Relaxed point defects in GaAl7O12 (R-3)

Each is one defect in a periodic cell, named by the atoms that it adds and removes. Nearby atoms may have rearranged, and its site needn't be the most stable one. Unless it was free, the lattice is the bulk crystal's, which may come from another functional.

One interstitial H atom (Al28Ga4HO48, charge +1), loosely relaxed in r2SCAN:
81
Lattice="-4.7878 -8.2928 0 -9.5756 0 0 0 -5.5285 -8.7039" pbc="T T T"
Al -9.483 -8.338 -8.59
Al -11.954 -12.437 -8.479
Al -7.196 -12.404 -8.47
Al -4.78 -8.299 -8.463
O -8.802 -9.783 -7.665
O -8.623 -6.978 -7.658
O -8.854 -12.359 -7.65
O -13.608 -12.275 -7.645
O -6.254 -11.065 -7.596
O -11.067 -11.046 -7.643
O -4.06 -9.782 -7.615
O -6.433 -8.177 -7.617
O -3.836 -6.929 -7.605
O -1.732 -5.672 -7.643
O -6.463 -5.642 -7.608
O -11.097 -8.276 -7.51
Al -7.171 -9.665 -6.78
Ga -9.572 -5.532 -6.849
Al -4.819 -5.527 -6.779
Al -12.033 -9.765 -6.735
H -10.506 -8.101 -6.724
Al -4.82 -11.061 -6.278
Al -7.173 -6.928 -6.278
Ga -9.57 -11.063 -6.227
Al -2.507 -6.846 -6.227
O -12.72 -10.962 -5.451
O -7.931 -8.412 -5.457
O -3.141 -8.408 -5.455
O -10.372 -6.868 -5.458
O -7.859 -10.939 -5.415
O -5.717 -9.667 -5.442
O -10.534 -9.632 -5.405
O -5.514 -6.807 -5.449
O -8.108 -5.566 -5.419
O -3.356 -5.484 -5.439
O -5.565 -4.31 -5.419
O -0.742 -4.256 -5.417
Al -4.798 -8.293 -4.589
Al -7.213 -4.161 -4.591
Al -2.387 -4.147 -4.571
Al -9.557 -8.286 -4.539
Al -11.983 -9.655 -4.099
Al -7.161 -9.667 -4.123
Al -9.579 -5.525 -4.126
Al -4.805 -5.539 -4.108
O -13.644 -9.586 -3.303
O -8.808 -9.511 -3.272
O -6.279 -8.269 -3.293
O -8.863 -7.009 -3.276
O -4.026 -7.013 -3.304
O -11.226 -5.419 -3.278
O -6.45 -5.413 -3.251
O -8.653 -4.161 -3.279
O -3.828 -4.186 -3.27
O -6.51 -2.88 -3.293
O -1.668 -2.873 -3.253
O -11.043 -8.299 -3.241
Al -9.574 -2.782 -2.48
Ga -4.796 -2.762 -2.474
Al -11.965 -6.895 -2.428
Al -7.202 -6.898 -2.434
Al -9.592 -8.269 -1.921
Ga -4.786 -8.292 -1.88
Al -7.18 -4.16 -1.938
Al -2.377 -4.151 -1.92
O -12.643 -8.18 -1.068
O -7.925 -8.154 -1.118
O -10.504 -6.897 -1.091
O -5.751 -6.867 -1.061
O -7.926 -5.637 -1.094
O -3.129 -5.643 -1.106
O -10.285 -4.047 -1.103
O -5.538 -4.038 -1.057
O -8.087 -2.75 -1.136
O -0.768 -1.556 -1.056
O -3.257 -2.782 -1.008
O -5.49 -1.466 -1.049
Al -2.435 -1.31 -0.292
Al -9.576 -5.54 -0.237
Al -4.779 -5.512 -0.242
Al -7.146 -1.389 -0.237

One interstitial H atom (Al28Ga4HO48, charge -1), loosely relaxed in r2SCAN:
81
Lattice="-4.7878 -8.2928 0 -9.5756 0 0 0 -5.5285 -8.7039" pbc="T T T"
Al -11.925 -12.426 -8.482
Al -7.213 -12.405 -8.482
Al -9.587 -8.337 -8.482
Al -4.787 -8.291 -8.473
O -8.866 -12.353 -7.649
O -13.526 -12.151 -7.594
O -6.251 -11.055 -7.596
O -11.053 -11.021 -7.649
O -8.804 -9.793 -7.65
O -4.06 -9.74 -7.611
O -11.237 -8.178 -7.596
O -6.406 -8.195 -7.61
O -8.548 -7.089 -7.593
O -3.894 -6.937 -7.61
O -6.449 -5.64 -7.597
O -1.864 -5.636 -7.593
Ga -9.575 -5.528 -7.055
Al -11.987 -9.662 -6.771
Al -7.162 -9.664 -6.771
Al -4.789 -5.548 -6.771
Al -4.779 -11.042 -6.27
Al -7.172 -6.925 -6.269
Al -2.41 -6.912 -6.269
Ga -9.575 -11.056 -6.233
O -12.692 -10.924 -5.438
O -7.856 -10.947 -5.42
O -5.699 -9.667 -5.419
O -10.53 -9.624 -5.421
O -7.9 -8.425 -5.438
O -3.14 -8.397 -5.419
O -10.328 -6.81 -5.443
O -5.522 -6.816 -5.418
O -8.089 -5.54 -5.446
O -3.345 -5.53 -5.439
O -5.55 -4.308 -5.421
O -0.731 -4.238 -5.447
Al -9.565 -8.266 -4.6
Al -7.209 -4.15 -4.601
Al -2.375 -4.169 -4.6
Al -4.787 -8.292 -4.509
Al -9.575 -5.528 -4.201
Al -11.987 -9.652 -4.11
Al -7.153 -9.67 -4.109
Al -4.796 -5.554 -4.11
O -13.631 -9.582 -3.264
O -8.812 -9.512 -3.289
O -11.017 -8.291 -3.271
O -6.272 -8.281 -3.264
O -8.84 -7.004 -3.292
O -4.034 -7.011 -3.266
O -11.221 -5.424 -3.291
O -6.461 -5.395 -3.272
O -8.662 -4.153 -3.291
O -3.832 -4.196 -3.289
O -6.506 -2.873 -3.29
O -1.669 -2.896 -3.272
Ga -4.787 -2.764 -2.476
Al -11.953 -6.909 -2.441
Al -7.19 -6.896 -2.441
Al -9.582 -2.779 -2.441
Al -9.572 -8.271 -1.939
Al -7.2 -4.155 -1.939
Al -2.374 -4.158 -1.939
Ga -4.786 -8.293 -1.654
O -12.498 -8.184 -1.118
O -7.912 -8.18 -1.113
O -10.467 -6.883 -1.1
O -5.813 -6.733 -1.118
O -7.955 -5.625 -1.1
O -3.125 -5.642 -1.114
O -10.301 -4.08 -1.099
O -5.557 -4.028 -1.06
O -8.11 -2.764 -1.114
O -3.308 -2.799 -1.062
O -0.836 -1.67 -1.116
O -5.495 -1.467 -1.061
Al -9.575 -5.529 -0.237
Al -4.775 -5.484 -0.228
Al -7.149 -1.415 -0.228
Al -2.437 -1.394 -0.228
H -4.786 -8.29 -0.004

One interstitial H atom (Al28Ga4HO48, charge -3), loosely relaxed in r2SCAN:
81
Lattice="-4.7878 -8.2928 0 -9.5756 0 0 0 -5.5285 -8.7039" pbc="T T T"
H -0.011 -5.514 -8.67
Al -4.797 -8.28 -8.641
Al -11.925 -12.404 -8.455
Al -7.237 -12.39 -8.455
Al -9.591 -8.337 -8.456
O -8.873 -12.343 -7.611
O -13.526 -12.144 -7.569
O -6.23 -11.063 -7.589
O -11.067 -11.01 -7.61
O -8.812 -9.775 -7.613
O -4.062 -9.722 -7.608
O -6.415 -8.191 -7.608
O -11.244 -8.128 -7.589
O -8.57 -7.078 -7.568
O -3.914 -6.922 -7.609
O -6.49 -5.644 -7.589
O -1.872 -5.612 -7.566
Ga -9.586 -5.514 -7.032
Al -7.159 -9.666 -6.788
Al -11.989 -9.631 -6.787
Al -4.816 -5.54 -6.788
Al -4.777 -11.009 -6.265
Al -7.171 -6.93 -6.265
Al -2.442 -6.898 -6.264
Ga -9.584 -11.045 -5.916
O -7.618 -10.946 -5.474
O -10.652 -9.391 -5.472
O -5.691 -4.506 -5.47
O -12.697 -10.905 -5.429
O -5.651 -9.625 -5.401
O -7.907 -8.418 -5.43
O -3.204 -8.347 -5.4
O -5.535 -6.87 -5.4
O -10.362 -6.759 -5.422
O -8.119 -5.565 -5.424
O -3.362 -5.516 -5.429
O -0.698 -4.223 -5.425
Al -9.575 -8.191 -4.581
Al -7.27 -4.169 -4.581
Al -2.332 -4.185 -4.582
Al -4.797 -8.28 -4.479
Al -9.584 -5.515 -4.177
Al -12.04 -9.594 -4.12
Al -7.101 -9.64 -4.121
Al -4.824 -5.604 -4.121
Ga -4.798 -2.75 -3.562
O -8.852 -6.962 -3.273
O -11.205 -5.422 -3.272
O -8.695 -4.157 -3.273
O -13.657 -9.575 -3.243
O -8.742 -9.387 -3.242
O -11.029 -8.272 -3.24
O -6.278 -8.251 -3.242
O -4.03 -7.01 -3.244
O -6.475 -5.387 -3.24
O -3.787 -4.309 -3.241
O -1.674 -2.883 -3.241
O -6.652 -2.846 -3.241
Al -11.944 -6.882 -2.405
Al -7.221 -6.875 -2.404
Al -9.588 -2.787 -2.404
Al -9.595 -8.332 -1.883
Al -7.14 -4.116 -1.884
Al -2.442 -4.099 -1.884
Ga -4.798 -8.279 -1.626
O -12.527 -8.165 -1.098
O -7.919 -8.152 -1.08
O -10.47 -6.875 -1.061
O -5.818 -6.738 -1.099
O -7.964 -5.603 -1.061
O -3.124 -5.64 -1.081
O -10.321 -4.071 -1.061
O -8.135 -2.753 -1.082
O -0.831 -1.644 -1.097
O -5.581 -4.063 -1.004
O -3.269 -2.772 -1.007
O -5.541 -1.419 -1.006
Al -4.79 -5.458 -0.21
Al -7.146 -1.402 -0.21
Al -2.455 -1.392 -0.209
Al -9.585 -5.515 -0.13

One interstitial H atom (Al28Ga4HO48, charge -2, atomic moments summing to 0.9 μB), loosely relaxed in r2SCAN:
81
Lattice="-4.7878 -8.2928 0 -9.5756 0 0 0 -5.5285 -8.7039" pbc="T T T"
H -4.797 -13.808 -8.7
Al -11.934 -12.411 -8.472
Al -7.224 -12.393 -8.472
Al -9.595 -8.325 -8.472
Al -4.796 -8.279 -8.531
O -8.875 -12.337 -7.63
O -13.541 -12.14 -7.59
O -6.27 -11.055 -7.568
O -11.06 -11.009 -7.63
O -8.816 -9.781 -7.631
O -4.079 -9.727 -7.604
O -11.232 -8.168 -7.569
O -6.411 -8.176 -7.604
O -8.557 -7.069 -7.588
O -3.901 -6.932 -7.604
O -6.464 -5.614 -7.57
O -1.869 -5.628 -7.589
Ga -9.585 -5.515 -7.046
Al -12.007 -9.653 -6.766
Al -7.17 -9.641 -6.765
Al -4.79 -5.543 -6.766
Al -4.799 -11.027 -6.27
Al -7.174 -6.904 -6.271
Al -2.416 -6.908 -6.271
Ga -9.583 -11.044 -6.192
O -12.718 -10.908 -5.457
O -7.899 -8.398 -5.457
O -3.348 -5.533 -5.458
O -7.857 -10.934 -5.398
O -10.543 -9.604 -5.4
O -5.708 -9.65 -5.411
O -3.154 -8.384 -5.41
O -10.334 -6.796 -5.442
O -5.528 -6.806 -5.411
O -8.102 -5.523 -5.445
O -5.564 -4.302 -5.399
O -0.743 -4.228 -5.443
Al -9.557 -8.236 -4.584
Al -2.38 -4.18 -4.584
Al -7.244 -4.13 -4.584
Al -4.798 -8.279 -4.499
Al -9.585 -5.515 -4.19
Al -12.013 -9.632 -4.101
Al -7.149 -9.645 -4.101
Al -4.804 -5.559 -4.101
O -13.662 -9.567 -3.258
O -8.738 -9.332 -3.289
O -11.028 -8.276 -3.26
O -6.269 -8.249 -3.257
O -4.035 -7.018 -3.259
O -8.847 -6.944 -3.28
O -11.193 -5.438 -3.28
O -6.471 -5.384 -3.261
O -3.74 -4.339 -3.29
O -8.715 -4.161 -3.28
O -6.702 -2.871 -3.29
O -1.679 -2.883 -3.261
Ga -4.797 -2.75 -2.657
Al -11.952 -6.895 -2.43
Al -7.207 -6.874 -2.43
Al -9.596 -2.775 -2.431
Al -9.576 -8.274 -1.923
Al -7.199 -4.13 -1.923
Al -2.401 -4.143 -1.923
Ga -4.795 -8.279 -1.649
O -12.509 -8.171 -1.103
O -7.914 -8.152 -1.09
O -10.471 -6.873 -1.08
O -5.822 -6.721 -1.104
O -7.965 -5.606 -1.08
O -3.127 -5.644 -1.09
O -10.316 -4.07 -1.08
O -8.136 -2.751 -1.09
O -0.844 -1.655 -1.103
O -5.601 -4.039 -1.005
O -3.279 -2.804 -1.006
O -5.51 -1.412 -1.007
Al -9.584 -5.516 -0.221
Al -4.789 -5.466 -0.219
Al -7.152 -1.401 -0.219
Al -2.449 -1.387 -0.219

One interstitial H atom (Al56Ga8HO96, atomic moments summing to 0.7 μB), relaxed in r2SCAN:
161
Lattice="0 11.057 4.352 9.5756 -5.5285 4.352 9.5756 5.5285 -4.352" pbc="T T T"
Ga 9.576 5.529 -2.473
Al 7.172 4.136 -1.926
Al 11.985 4.14 -1.926
Al 9.574 8.307 -1.925
O 3.863 1.39 -1.088
O 8.617 1.432 -1.065
O 13.44 1.394 -1.089
O 6.438 2.65 -1.088
O 11.234 2.65 -1.103
O 16.012 2.649 -1.089
O 4.066 4.236 -1.089
O 8.813 4.25 -1.055
O 13.64 4.249 -1.088
O 6.253 5.532 -1.105
O 11.068 5.505 -1.056
O 13.605 6.746 -1.066
O 8.859 6.825 -1.053
O 6.55 8.402 -1.087
O 11.242 8.402 -1.106
O 8.663 9.695 -1.089
O 11.228 10.944 -1.088
O 8.85 12.544 -1.088
Al 4.79 2.756 -0.234
Al 9.583 2.783 -0.233
Al 14.364 2.764 -0.236
Al 7.206 6.885 -0.231
Al 11.95 6.908 -0.236
Al 9.582 11.062 -0.234
H 4.788 8.292 0
Al 2.415 1.385 0.234
Al 7.17 1.399 0.235
Al 11.991 1.383 0.235
Al 16.747 1.401 0.234
Al 4.779 5.496 0.231
Al 9.584 5.526 0.234
Al 14.354 5.511 0.235
Al 7.216 9.684 0.232
Al 11.957 9.692 0.233
Al 9.568 13.804 0.236
O 3.124 -0.111 1.104
O 7.857 -0.116 1.064
O 12.697 -0.115 1.099
O 17.431 -0.114 1.064
O 0.761 1.547 1.064
O 5.514 1.461 1.056
O 10.336 1.547 1.065
O 15.087 1.462 1.053
O 3.3 2.786 1.055
O 8.11 2.759 1.107
O 12.874 2.789 1.054
O 17.691 2.761 1.1
O 5.552 4.034 1.053
O 10.302 4.041 1.088
O 15.129 4.042 1.054
O 3.131 5.644 1.105
O 7.94 5.638 1.089
O 12.703 5.647 1.099
O 5.764 6.822 1.089
O 10.5 6.9 1.088
O 15.323 6.861 1.066
O 7.91 8.182 1.105
O 12.643 8.179 1.063
O 10.301 9.757 1.055
O 5.574 9.874 1.088
O 8.095 11.085 1.054
O 12.898 11.054 1.104
O 10.341 12.338 1.056
O 7.92 13.936 1.106
O 10.536 15.155 1.066
Al 4.79 -0.015 1.926
Ga 9.575 -0.001 1.88
Al 14.361 -0.019 1.923
Al 2.379 4.151 1.926
Al 7.193 4.155 1.926
Al 11.953 4.159 1.923
Al 16.775 4.154 1.924
Ga 4.787 8.293 1.889
Al 9.579 8.279 1.926
Ga 14.362 8.294 1.88
Al 7.167 12.446 1.926
Al 11.981 12.449 1.927
Al 7.17 -1.392 2.425
Al 11.984 -1.389 2.426
Al 9.573 2.778 2.427
Al 2.376 6.903 2.429
Al 7.198 6.898 2.429
Al 11.958 6.902 2.426
Al 16.772 6.905 2.426
Al 4.791 11.076 2.429
Al 14.361 11.072 2.426
Ga 4.789 2.763 2.473
Ga 14.364 2.763 2.463
Ga 9.577 11.058 2.473
O 11.231 -2.879 3.246
O 6.254 0.003 3.248
O 11.241 2.875 3.248
O 16.02 5.413 3.248
O 11.042 8.298 3.246
O 16.028 11.168 3.249
O 8.616 -4.099 3.286
O 8.81 -1.281 3.296
O 11.057 -0.028 3.298
O 13.577 1.183 3.264
O 8.85 1.299 3.297
O 6.508 2.878 3.289
O 3.829 4.196 3.286
O 8.651 4.156 3.264
O 13.387 4.234 3.263
O 6.449 5.41 3.253
O 11.211 5.419 3.263
O 4.023 7.015 3.298
O 8.849 7.016 3.265
O 13.6 7.023 3.299
O 1.46 8.296 3.252
O 6.277 8.267 3.298
O 15.852 8.27 3.297
O 8.815 9.51 3.287
O 18.39 9.51 3.288
O 4.064 9.594 3.299
O 13.638 9.596 3.296
O 1.72 11.171 3.288
O 6.455 11.172 3.253
O 11.295 11.172 3.288
Al 9.584 -2.747 4.116
Al 7.194 1.365 4.119
Al 11.936 1.373 4.121
Al 4.798 5.546 4.117
Al 9.568 5.531 4.118
Al 14.372 5.56 4.121
Al 2.405 9.656 4.118
Al 7.161 9.674 4.117
Al 11.981 9.658 4.117
Al 16.737 9.672 4.118
Al 9.57 -0.005 4.586
Al 7.202 4.148 4.588
Al 11.946 4.172 4.583
Al 4.788 8.293 4.589
Al 9.568 8.274 4.586
Al 14.362 8.301 4.586
O 10.301 -1.487 5.44
O 7.924 0.113 5.44
O 10.488 1.362 5.441
O 12.601 2.655 5.439
O 10.292 4.232 5.405
O 5.546 4.311 5.418
O 8.084 5.552 5.409
O 5.512 6.808 5.44
O 10.338 6.807 5.407
O 15.085 6.821 5.441
O 3.14 8.408 5.441
O 12.713 8.407 5.44
O 10.535 9.625 5.417
O 5.712 9.662 5.441
O 15.288 9.667 5.44
O 7.91 2.655 5.458
O 12.898 5.525 5.458
O 7.918 8.407 5.455
Al 9.577 2.75 6.277
Al 7.166 6.916 6.279
Al 11.98 6.92 6.278
Ga 9.575 5.528 6.825

One O vacancy (Al28Ga4O47), relaxed in HSE06:
79
Lattice="4.7815 8.2819 0 4.7815 -8.2819 0 0 11.0425 -8.6942" pbc="T T T"
Al 4.781 8.275 -8.455
Al 4.734 16.522 -8.495
Al 2.393 12.441 -8.449
Al 7.171 12.434 -8.448
O 5.521 4.266 -7.628
O 3.305 5.521 -7.587
O 5.491 6.79 -7.603
O 3.076 8.444 -7.601
O 7.896 8.388 -7.597
O 5.691 9.651 -7.604
O 3.1 10.924 -7.582
O 7.851 10.912 -7.638
O 5.505 12.516 -7.635
O 3.294 13.829 -7.631
O 5.533 15.105 -7.632
Ga 4.957 2.421 -7.142
Al 2.397 6.918 -6.762
Al 7.135 6.906 -6.759
Al 4.801 11.04 -6.762
Al 4.76 5.447 -6.26
Al 7.188 9.678 -6.266
Al 2.465 9.686 -6.189
Ga 4.772 13.813 -6.212
O 1.647 8.198 -5.469
O 4.03 1.474 -5.414
O 6.298 2.735 -5.381
O 6.442 5.629 -5.447
O 1.703 5.655 -5.405
O 3.853 6.918 -5.443
O 8.602 6.951 -5.401
O 6.434 8.174 -5.435
O 4.093 9.768 -5.419
O 6.248 11.057 -5.448
O 4.027 12.261 -5.407
O 4.038 4.078 -5.346
Al 4.784 0.034 -4.579
Al 2.413 4.135 -4.58
Al 7.152 4.14 -4.571
Al 4.794 8.268 -4.581
Al 4.771 2.782 -4.204
Al 2.413 6.911 -4.111
Al 7.162 6.92 -4.113
Al 4.787 11.026 -4.1
O 5.54 -1.207 -3.289
O 5.497 1.291 -3.264
O 3.132 2.879 -3.253
O 0.956 4.1 -3.278
O 7.848 5.415 -3.267
O 5.504 6.987 -3.289
O 3.295 8.314 -3.296
O 5.549 9.554 -3.279
O 3.311 -0.004 -3.232
O 7.922 2.883 -3.229
O 5.713 4.137 -3.246
O 3.102 5.43 -3.223
Ga 4.787 -2.752 -2.473
Al 2.411 1.402 -2.424
Al 7.148 1.399 -2.424
Al 4.773 5.507 -2.445
Al 4.784 0.033 -1.937
Al 2.399 4.133 -1.928
Al 7.155 4.137 -1.916
Ga 4.775 8.29 -1.882
O 6.259 -2.784 -1.052
O 4.077 -1.456 -1.06
O 6.438 0.119 -1.106
O 3.849 1.389 -1.077
O 8.602 1.429 -1.061
O 1.648 2.646 -1.096
O 6.425 2.654 -1.08
O 4.057 4.241 -1.091
O 6.234 5.56 -1.063
O 4.011 6.742 -1.068
O 4.008 -4.023 -1.036
O 1.703 0.103 -1.041
Al 2.455 -1.38 -0.26
Al 4.78 -5.504 -0.217
Al 7.132 -1.375 -0.232
Al 4.78 2.753 -0.231
